Relaxed surfaces of RaTi2Sb2 (I4/mmm)

Miller indices refer to the conventional cell with roughly a = 4.4 Å, c = 15.3 Å. A slab's termination, or an adsorbate's site, needn't be the most stable one. Unless it was free, the lattice is the bulk crystal's, which may come from another functional.

A (001) slab (4 Ra, 8 Sb and 8 Ti atoms), relaxed in r2SCAN:
20
Lattice="6.2088 0 0 0 6.2088 0 0 0 31.2664" pbc="T T F"
Ra 3.104 0 8.466
Sb 0 0 9.996
Sb 3.104 3.104 9.996
Ti 1.548 1.557 11.797
Ti 4.661 1.557 11.797
Ti 1.548 4.652 11.797
Ti 4.661 4.652 11.797
Sb 3.104 0 13.586
Sb 0 3.104 13.579
Ra 0 0 15.631
Ra 3.104 3.104 15.631
Sb 3.104 0 17.683
Sb 0 3.104 17.676
Ti 1.557 1.548 19.465
Ti 4.652 1.548 19.465
Ti 1.557 4.661 19.465
Ti 4.652 4.661 19.465
Sb 0 0 21.266
Sb 3.104 3.104 21.266
Ra 0 3.104 22.795

A (001) slab (2 Ra, 4 Sb and 4 Ti atoms, net moment 0.1 μB), relaxed in r2SCAN with the first 4 atoms held:
10
Lattice="4.3903 0 0 0 4.3903 0 0 0 29.211" pbc="T T F"
Ra 2.195 2.195 13.578
Sb 0 0 15.633
Ti 2.195 0 17.414
Ti 0 2.195 17.414
Sb 2.195 2.195 8.064
Ti 2.195 0 9.73
Ti 0 2.195 9.73
Sb 0 0 11.521
Sb 2.195 2.195 19.21
Ra 0 0 20.874
